Relaxed crystal structures

RePt2 (Immm), relaxed in r2SCAN:
{"group": "Immm", "cell": {"a": 2.753, "b": 3.943, "c": 8.208}, "sites": [["Re", "2a", 0, 0, 0], ["Pt", "4i", 0, 0, 0.3372]]}

TcPt2 (Immm), relaxed in r2SCAN:
{"group": "Immm", "cell": {"a": 2.746, "b": 3.924, "c": 8.226}, "sites": [["Tc", "2a", 0, 0, 0], ["Pt", "4i", 0, 0, 0.337]]}

RuPt2 (Immm), relaxed in r2SCAN:
{"group": "Immm", "cell": {"a": 2.745, "b": 3.907, "c": 8.263}, "sites": [["Ru", "2a", 0, 0, 0], ["Pt", "4i", 0, 0, 0.3362]]}

RhPt2 (Immm), relaxed in r2SCAN:
{"group": "Immm", "cell": {"a": 2.757, "b": 3.919, "c": 8.287}, "sites": [["Rh", "2a", 0, 0, 0], ["Pt", "4i", 0, 0, 0.3351]]}
